Relaxed structures: Cmcm YBO3(100) on P63/mmc WSe2(0001)

2 cells of YBO3(100) on 12 of WSe2(0001), with [010] along [11-20]; the film is strained by +1.2% and −2.8% in the plane and +1.1% along its normal. The learned potential PET-MAD placed the film on the substrate, for up to three pairs of terminations. DFT then relaxed up to 6 Å on each side of the interface, with the rest of the substrate held and the rest of the film rigid, and the same atoms of each slab alone.

The interface (48 B, 144 O, 96 Se, 48 W and 48 Y atoms), relaxed in r2SCAN+rVV10:
384
Lattice="-6.5986 0 0 0 -17.1438 0 0 0 60.48" pbc="T T F"
Se -4.942 -16.198 6.677
Se -1.643 -16.198 6.677
Se -6.592 -13.341 6.677
Se -3.293 -13.341 6.677
Se -4.942 -10.484 6.677
Se -1.643 -10.484 6.677
Se -6.592 -7.626 6.677
Se -3.293 -7.626 6.677
Se -4.942 -4.769 6.677
Se -1.643 -4.769 6.677
Se -6.592 -1.912 6.677
Se -3.293 -1.912 6.677
W -6.595 -15.246 8.34
W -3.296 -15.246 8.34
W -4.945 -12.388 8.34
W -1.646 -12.388 8.34
W -6.595 -9.531 8.34
W -3.296 -9.531 8.34
W -4.945 -6.674 8.34
W -1.646 -6.674 8.34
W -6.595 -3.816 8.34
W -3.296 -3.816 8.34
W -4.945 -0.959 8.34
W -1.646 -0.959 8.34
Se -4.945 -16.198 10.001
Se -1.646 -16.198 10.001
Se -6.595 -13.341 10.001
Se -3.296 -13.341 10.001
Se -4.945 -10.484 10.001
Se -1.646 -10.484 10.001
Se -6.595 -7.627 10.001
Se -3.296 -7.627 10.001
Se -4.945 -4.769 10.001
Se -1.646 -4.769 10.001
Se -6.595 -1.912 10.001
Se -3.296 -1.912 10.001
Se -3.299 -15.239 13.317
Se 0 -15.239 13.317
Se -4.949 -12.382 13.317
Se -1.65 -12.382 13.317
Se -3.299 -9.524 13.317
Se 0 -9.524 13.317
Se -4.949 -6.667 13.317
Se -1.65 -6.667 13.317
Se -3.299 -3.81 13.317
Se 0 -3.81 13.317
Se -4.949 -0.952 13.317
Se -1.65 -0.952 13.317
W -4.949 -16.191 14.983
W -1.65 -16.191 14.983
W -3.299 -13.334 14.983
W 0 -13.334 14.983
W -4.949 -10.477 14.983
W -1.65 -10.477 14.983
W -3.299 -7.619 14.983
W 0 -7.619 14.983
W -4.949 -4.762 14.983
W -1.65 -4.762 14.983
W -3.299 -1.905 14.983
W 0 -1.905 14.983
Se -3.299 -15.239 16.649
Se 0 -15.239 16.649
Se -4.949 -12.382 16.649
Se -1.65 -12.382 16.649
Se -3.299 -9.524 16.649
Se 0 -9.524 16.649
Se -4.949 -6.667 16.649
Se -1.65 -6.667 16.649
Se -3.299 -3.81 16.649
Se 0 -3.81 16.649
Se -4.949 -0.952 16.649
Se -1.65 -0.952 16.649
Se -4.949 -16.191 19.858
Se -1.65 -16.191 19.858
Se -3.299 -13.334 19.858
Se 0 -13.334 19.858
Se -4.949 -10.477 19.858
Se -1.65 -10.477 19.858
Se -3.299 -7.619 19.858
Se 0 -7.619 19.858
Se -4.949 -4.762 19.858
Se -1.65 -4.762 19.858
Se -3.299 -1.905 19.858
Se 0 -1.905 19.858
W -3.299 -15.239 21.525
W 0 -15.239 21.525
W -4.949 -12.382 21.525
W -1.65 -12.382 21.525
W -3.299 -9.524 21.525
W 0 -9.524 21.525
W -4.949 -6.667 21.525
W -1.65 -6.667 21.525
W -3.299 -3.81 21.525
W 0 -3.81 21.525
W -4.949 -0.952 21.525
W -1.65 -0.952 21.525
Se -4.949 -16.191 23.191
Se -1.65 -16.191 23.191
Se -3.299 -13.334 23.191
Se 0 -13.334 23.191
Se -4.949 -10.477 23.191
Se -1.65 -10.477 23.191
Se -3.299 -7.619 23.191
Se 0 -7.619 23.191
Se -4.949 -4.762 23.191
Se -1.65 -4.762 23.191
Se -3.299 -1.905 23.191
Se 0 -1.905 23.191
Se -1.712 -12.329 26.446
Se -3.364 -15.19 26.455
Se -0.051 -15.183 26.477
Se -5.005 -12.326 26.469
Se -3.358 -9.458 26.451
Se -0.051 -9.464 26.465
Se -5.005 -6.608 26.472
Se -1.724 -6.6 26.48
Se -3.357 -3.753 26.484
Se -0.07 -3.763 26.49
Se -5.013 -0.902 26.489
Se -1.724 -0.904 26.468
W -4.996 -16.128 28.148
W -1.721 -16.134 28.122
W -3.35 -13.29 28.127
W -0.071 -13.263 28.126
W -4.986 -10.416 28.126
W -1.72 -10.424 28.111
W -3.362 -7.575 28.148
W -0.068 -7.55 28.124
W -5.001 -4.706 28.144
W -0.08 -1.847 28.139
W -1.724 -4.71 28.166
W -3.361 -1.86 28.157
Se -3.342 -15.182 29.807
Se -0.067 -15.17 29.798
Se -5.002 -12.329 29.798
Se -1.722 -12.306 29.782
Se -3.34 -9.482 29.806
Se -0.058 -9.469 29.767
Se -5.026 -6.623 29.798
Se -1.715 -6.619 29.827
Se -3.364 -3.756 29.841
Se -0.057 -3.758 29.811
Se -5.031 -0.902 29.802
Se -1.722 -0.872 29.802
O -4.067 -17.13 32.622
O -4.102 -14.597 32.643
O -1.71 -10.35 32.608
O -4.108 -8.567 32.606
O -4.082 -6.028 32.634
O -1.694 -4.296 32.626
O -1.686 -1.765 32.627
O -1.696 -12.889 32.654
Y -6.191 -13.746 32.891
Y -6.212 -9.451 32.891
Y -6.197 -5.16 32.877
Y -6.171 -0.885 32.889
B -4.351 -15.873 33.208
B -1.433 -11.607 33.203
B -4.364 -7.301 33.191
B -1.425 -3.03 33.201
O -5.911 -15.89 33.407
O -6.473 -11.598 33.397
O -5.925 -7.3 33.387
O -6.463 -3.025 33.401
Y -2.904 -9.454 34.44
Y -2.893 -13.737 34.477
Y -2.895 -5.169 34.454
Y -2.883 -0.88 34.455
O -3.707 -15.88 34.599
O -2.078 -11.588 34.595
O -4.976 -10.334 34.649
O -0.827 -8.564 34.64
O -3.719 -7.316 34.586
O -2.072 -3.028 34.595
O -4.963 -1.765 34.647
B -0.114 -15.887 34.673
O -0.814 -14.63 34.66
O -4.974 -12.854 34.66
B -5.672 -11.596 34.667
B -0.124 -7.304 34.66
O -0.817 -6.044 34.651
O -4.971 -4.287 34.654
B -5.665 -3.026 34.669
O -0.808 -0.005 34.655
O -6.566 -11.593 35.85
O -5.829 -7.312 35.842
O -5.821 -15.883 35.856
O -6.558 -3.021 35.851
B -4.287 -15.883 35.993
B -1.5 -11.591 35.989
B -4.292 -7.313 35.984
B -1.497 -3.025 35.991
O -3.946 -17.114 36.614
O -3.948 -14.652 36.617
Y -6.193 -13.738 36.614
O -1.842 -12.824 36.611
O -1.84 -10.362 36.613
Y -6.195 -9.451 36.614
O -3.954 -8.543 36.609
O -3.95 -6.082 36.608
Y -6.193 -5.168 36.612
O -1.834 -4.254 36.618
O -1.837 -1.793 36.612
Y -6.193 -0.881 36.616
O -0.653 -17.116 38.333
O -0.651 -14.646 38.335
O -5.135 -12.832 38.333
O -5.137 -10.361 38.333
O -0.653 -8.544 38.333
O -0.651 -6.075 38.335
O -5.135 -4.26 38.333
O -5.137 -1.789 38.333
Y -2.894 -13.738 38.37
Y -2.895 -9.453 38.369
Y -2.894 -5.167 38.37
Y -2.895 -0.881 38.369
B -1.018 -15.881 38.956
B -4.771 -11.596 38.955
B -1.018 -7.31 38.956
B -4.771 -3.024 38.955
O -2.517 -15.881 39.101
O -3.273 -11.595 39.103
O -2.517 -7.309 39.101
O -3.273 -3.024 39.103
O -4.103 -17.136 40.33
B -3.397 -15.881 40.332
O -0.402 -15.883 40.332
O -4.1 -14.623 40.332
Y -6.195 -13.739 40.332
O -1.686 -12.85 40.334
O -5.387 -11.596 40.333
B -2.392 -11.595 40.332
O -1.688 -10.339 40.333
Y -6.192 -9.454 40.333
O -4.103 -8.565 40.33
B -3.397 -7.309 40.332
O -0.402 -7.311 40.332
O -4.1 -6.051 40.332
Y -6.195 -5.167 40.332
O -1.686 -4.278 40.334
O -5.387 -3.024 40.333
B -2.392 -3.023 40.332
O -1.688 -1.767 40.333
Y -6.192 -0.882 40.333
O -2.517 -15.882 41.562
O -3.272 -11.596 41.563
O -2.517 -7.31 41.562
O -3.272 -3.024 41.563
B -1.018 -15.881 41.709
B -4.77 -11.596 41.71
B -1.018 -7.309 41.709
B -4.77 -3.024 41.71
O -0.654 -17.117 42.332
O -0.652 -14.647 42.331
Y -2.894 -13.738 42.295
O -5.136 -12.831 42.332
O -5.136 -10.36 42.331
Y -2.894 -9.454 42.295
O -0.654 -8.545 42.332
O -0.652 -6.075 42.331
Y -2.894 -5.166 42.295
O -5.136 -4.259 42.332
O -5.136 -1.788 42.331
Y -2.894 -0.882 42.295
O -3.952 -17.116 44.05
O -3.952 -8.544 44.05
O -3.95 -14.646 44.052
Y -6.194 -13.738 44.087
O -1.836 -12.832 44.05
O -1.838 -10.361 44.05
Y -6.194 -9.453 44.086
O -3.95 -6.075 44.052
Y -6.194 -5.167 44.087
O -1.836 -4.26 44.05
O -1.838 -1.789 44.05
Y -6.194 -0.881 44.086
B -4.318 -15.881 44.673
B -1.472 -11.596 44.673
B -4.318 -7.31 44.673
B -1.472 -3.024 44.673
O -5.816 -15.881 44.819
O -6.572 -11.595 44.82
O -5.816 -7.309 44.819
O -6.572 -3.024 44.82
O -0.803 -17.136 46.048
O -3.701 -15.883 46.049
B -0.097 -15.881 46.05
O -0.8 -14.623 46.049
Y -2.896 -13.739 46.049
B -5.691 -11.595 46.05
Y -2.893 -9.454 46.05
O -0.803 -8.565 46.048
O -3.701 -7.311 46.049
B -0.097 -7.309 46.05
O -0.8 -6.051 46.049
Y -2.896 -5.167 46.049
B -5.691 -3.023 46.05
Y -2.893 -0.882 46.05
O -4.985 -12.85 46.051
O -2.088 -11.596 46.05
O -4.987 -10.339 46.05
O -4.985 -4.278 46.051
O -2.088 -3.024 46.05
O -4.987 -1.767 46.05
O -5.816 -15.882 47.28
O -6.571 -11.596 47.28
O -5.816 -7.31 47.28
O -6.571 -3.024 47.28
B -4.317 -15.881 47.426
B -1.471 -11.596 47.427
B -4.317 -7.309 47.426
B -1.471 -3.024 47.427
O -3.953 -17.117 48.05
O -3.952 -14.647 48.049
Y -6.193 -13.738 48.013
O -1.837 -12.831 48.049
O -1.837 -10.36 48.048
Y -6.194 -9.454 48.012
O -3.953 -8.545 48.05
O -3.952 -6.075 48.049
Y -6.193 -5.166 48.013
O -1.837 -4.259 48.049
O -1.837 -1.788 48.048
Y -6.194 -0.882 48.012
O -0.646 -17.11 49.779
O -0.644 -14.654 49.781
Y -2.894 -13.739 49.761
O -5.144 -12.824 49.781
O -5.144 -10.368 49.782
Y -2.895 -9.453 49.761
O -0.646 -8.538 49.779
O -0.644 -6.082 49.781
Y -2.894 -5.167 49.761
O -5.144 -4.252 49.781
O -5.144 -1.796 49.782
Y -2.895 -0.881 49.761
B -0.99 -15.882 50.403
B -4.798 -11.597 50.405
B -0.99 -7.31 50.403
B -4.798 -3.025 50.405
O -2.526 -15.882 50.533
O -3.263 -11.597 50.534
O -2.526 -7.311 50.533
O -3.263 -3.025 50.534
O -4.127 -17.141 51.713
B -3.432 -15.88 51.702
O -4.122 -14.616 51.711
O -1.66 -12.854 51.71
B -2.355 -11.594 51.701
O -1.664 -10.332 51.709
O -4.127 -8.569 51.713
B -3.432 -7.308 51.702
O -4.122 -6.045 51.711
O -1.66 -4.283 51.71
B -2.355 -3.022 51.701
O -1.664 -1.76 51.709
O -0.422 -15.883 51.813
O -5.364 -11.597 51.816
O -0.422 -7.311 51.813
O -5.364 -3.025 51.816
Y -6.193 -13.739 51.958
Y -6.193 -9.453 51.959
Y -6.193 -5.168 51.958
Y -6.193 -0.881 51.959
O -2.652 -15.881 52.988
O -3.132 -11.596 52.991
O -2.652 -7.31 52.988
O -3.132 -3.024 52.991
B -1.078 -15.88 53.206
B -4.709 -11.596 53.209
B -1.078 -7.308 53.206
B -4.709 -3.025 53.209
Y -2.892 -13.737 53.443
Y -2.894 -9.453 53.442
Y -2.892 -5.165 53.443
Y -2.894 -0.881 53.442
O -0.834 -14.611 53.776
O -4.949 -12.867 53.78
O -4.951 -10.327 53.779
O -0.835 -8.579 53.776
O -0.834 -6.039 53.776
O -4.949 -4.295 53.78
O -4.951 -1.755 53.779
O -0.835 -0.007 53.776

The strained slab of Cmcm YBO3(100) alone (48 B, 144 O and 48 Y atoms), relaxed in r2SCAN+rVV10:
240
Lattice="-6.5986 0 0 0 -17.1438 0 0 0 34.56" pbc="T T F"
O -4.134 -14.605 6.699
O -1.671 -12.863 6.698
O -1.672 -10.32 6.699
O -4.135 -8.577 6.699
O -4.134 -6.034 6.699
O -1.671 -4.291 6.698
O -1.672 -1.748 6.699
O -4.135 -0.005 6.698
Y -6.202 -13.734 7.025
Y -6.203 -9.448 7.025
Y -6.202 -5.162 7.025
Y -6.203 -0.876 7.025
B -4.381 -15.877 7.267
B -1.425 -11.592 7.267
B -4.381 -7.306 7.267
B -1.425 -3.02 7.267
O -5.952 -15.877 7.49
O -6.453 -11.591 7.491
O -5.952 -7.305 7.49
O -6.453 -3.019 7.49
Y -2.903 -13.735 8.524
Y -2.903 -9.449 8.523
Y -2.903 -5.163 8.523
Y -2.903 -0.877 8.522
O -3.726 -15.878 8.664
O -2.08 -11.592 8.664
O -3.726 -7.306 8.665
O -2.08 -3.02 8.664
O -0.833 -17.138 8.76
B -0.135 -15.877 8.769
O -0.832 -14.616 8.761
O -4.974 -12.852 8.761
B -5.671 -11.591 8.77
O -4.974 -10.33 8.761
O -0.833 -8.566 8.76
B -0.135 -7.305 8.769
O -0.832 -6.044 8.761
O -4.974 -4.28 8.76
B -5.671 -3.019 8.769
O -4.974 -1.758 8.76
O -5.832 -15.877 9.94
O -6.574 -11.591 9.94
O -5.832 -7.305 9.94
O -6.573 -3.019 9.941
B -4.293 -15.877 10.071
B -1.514 -11.591 10.071
B -4.293 -7.305 10.071
B -1.514 -3.02 10.071
O -3.954 -17.107 10.695
O -3.953 -14.648 10.694
Y -6.203 -13.734 10.71
O -1.853 -12.821 10.694
O -1.854 -10.362 10.694
Y -6.203 -9.448 10.71
O -3.954 -8.535 10.694
O -3.953 -6.076 10.694
Y -6.203 -5.162 10.71
O -1.853 -4.249 10.695
O -1.854 -1.79 10.694
Y -6.203 -0.876 10.71
O -0.662 -17.112 12.422
O -0.66 -14.642 12.424
O -5.144 -12.828 12.422
O -5.146 -10.357 12.422
O -0.662 -8.54 12.422
O -0.66 -6.07 12.424
O -5.144 -4.256 12.422
O -5.146 -1.785 12.422
Y -2.904 -13.734 12.459
Y -2.904 -9.449 12.458
Y -2.904 -5.162 12.459
Y -2.904 -0.877 12.458
B -1.028 -15.877 13.045
B -4.78 -11.592 13.045
B -1.028 -7.305 13.045
B -4.78 -3.02 13.045
O -2.526 -15.877 13.191
O -3.282 -11.591 13.192
O -2.526 -7.305 13.191
O -3.282 -3.019 13.192
O -4.112 -17.132 14.419
B -3.406 -15.877 14.421
O -0.411 -15.879 14.421
O -4.109 -14.619 14.421
Y -6.205 -13.735 14.421
O -1.695 -12.846 14.423
O -5.396 -11.592 14.422
B -2.402 -11.591 14.421
O -1.697 -10.335 14.422
Y -6.202 -9.449 14.422
O -4.112 -8.56 14.419
B -3.406 -7.305 14.421
O -0.411 -7.307 14.421
O -4.109 -6.047 14.421
Y -6.205 -5.163 14.421
O -1.695 -4.274 14.423
O -5.396 -3.02 14.422
B -2.402 -3.019 14.421
O -1.697 -1.763 14.422
Y -6.202 -0.877 14.422
O -2.526 -15.878 15.652
O -3.281 -11.592 15.652
O -2.526 -7.306 15.652
O -3.281 -3.02 15.652
B -1.028 -15.877 15.798
B -4.78 -11.592 15.799
B -1.028 -7.305 15.798
B -4.78 -3.02 15.799
O -0.663 -17.113 16.421
O -0.662 -14.643 16.421
Y -2.904 -13.734 16.385
O -5.145 -12.826 16.421
O -5.146 -10.356 16.42
Y -2.904 -9.45 16.384
O -0.663 -8.541 16.421
O -0.662 -6.071 16.421
Y -2.904 -5.162 16.385
O -5.145 -4.255 16.421
O -5.146 -1.784 16.42
Y -2.904 -0.878 16.384
O -3.962 -17.112 18.139
O -3.96 -14.642 18.141
O -1.845 -12.828 18.139
O -1.847 -10.357 18.139
O -3.962 -8.54 18.139
O -3.96 -6.07 18.141
O -1.845 -4.256 18.139
O -1.847 -1.785 18.139
Y -6.203 -13.734 18.176
Y -6.203 -9.449 18.175
Y -6.203 -5.162 18.176
Y -6.203 -0.877 18.175
B -4.327 -15.877 18.762
B -1.481 -11.592 18.762
B -4.327 -7.305 18.762
B -1.481 -3.02 18.762
O -5.826 -15.877 18.908
O -6.581 -11.591 18.909
O -5.826 -7.305 18.908
O -6.581 -3.019 18.909
O -0.813 -17.132 20.137
O -3.711 -15.879 20.139
B -0.106 -15.877 20.139
O -0.81 -14.619 20.138
Y -2.905 -13.735 20.139
O -4.995 -12.846 20.14
B -5.701 -11.591 20.139
O -2.097 -11.592 20.139
O -4.997 -10.335 20.139
Y -2.903 -9.449 20.139
O -0.813 -8.56 20.137
O -3.711 -7.307 20.139
B -0.106 -7.305 20.139
O -0.81 -6.047 20.138
Y -2.905 -5.163 20.139
O -4.995 -4.274 20.14
B -5.701 -3.019 20.139
O -2.097 -3.02 20.139
O -4.997 -1.763 20.139
Y -2.903 -0.877 20.139
O -5.825 -15.878 21.369
O -6.58 -11.592 21.369
O -5.825 -7.306 21.369
O -6.58 -3.02 21.369
B -4.327 -15.877 21.515
B -1.48 -11.592 21.516
B -4.327 -7.305 21.515
B -1.48 -3.02 21.516
O -3.962 -17.113 22.139
O -3.961 -14.643 22.138
Y -6.203 -13.734 22.102
O -1.846 -12.826 22.139
O -1.846 -10.356 22.138
Y -6.203 -9.45 22.102
O -3.962 -8.541 22.139
O -3.961 -6.071 22.138
Y -6.203 -5.162 22.102
O -1.846 -4.255 22.139
O -1.846 -1.784 22.138
Y -6.203 -0.878 22.102
Y -2.904 -9.449 23.85
Y -2.904 -0.877 23.85
O -0.655 -17.105 23.868
O -0.654 -14.649 23.87
Y -2.903 -13.735 23.85
O -5.153 -12.82 23.87
O -5.153 -10.364 23.871
O -0.655 -8.534 23.868
O -0.654 -6.078 23.87
Y -2.903 -5.163 23.85
O -5.153 -4.248 23.87
O -5.153 -1.792 23.871
B -1 -15.878 24.492
B -4.808 -11.593 24.494
B -1 -7.306 24.492
B -4.808 -3.021 24.494
O -2.535 -15.878 24.622
O -3.272 -11.593 24.623
O -2.535 -7.306 24.622
O -3.272 -3.021 24.623
O -4.136 -17.136 25.802
B -3.442 -15.876 25.791
O -4.132 -14.612 25.8
O -1.669 -12.85 25.8
B -2.365 -11.59 25.791
O -1.673 -10.327 25.798
O -4.136 -8.565 25.802
B -3.442 -7.304 25.791
O -4.132 -6.04 25.8
O -1.669 -4.278 25.8
B -2.365 -3.018 25.791
O -1.673 -1.755 25.798
O -0.432 -15.879 25.902
O -5.373 -11.593 25.906
O -0.432 -7.307 25.902
O -5.373 -3.021 25.906
Y -6.202 -13.735 26.047
Y -6.203 -9.449 26.048
Y -6.202 -5.163 26.047
Y -6.203 -0.877 26.048
O -2.661 -15.877 27.078
O -3.141 -11.592 27.08
O -2.661 -7.305 27.078
O -3.141 -3.02 27.08
B -1.087 -15.876 27.295
B -4.719 -11.592 27.299
B -1.087 -7.304 27.295
B -4.719 -3.02 27.299
Y -2.901 -13.733 27.532
Y -2.904 -9.448 27.531
Y -2.901 -5.161 27.532
Y -2.904 -0.876 27.531
O -0.843 -14.606 27.865
O -4.958 -12.862 27.869
O -4.96 -10.323 27.868
O -0.845 -8.574 27.866
O -0.843 -6.035 27.865
O -4.958 -4.29 27.869
O -4.96 -1.751 27.868
O -0.845 -0.003 27.866
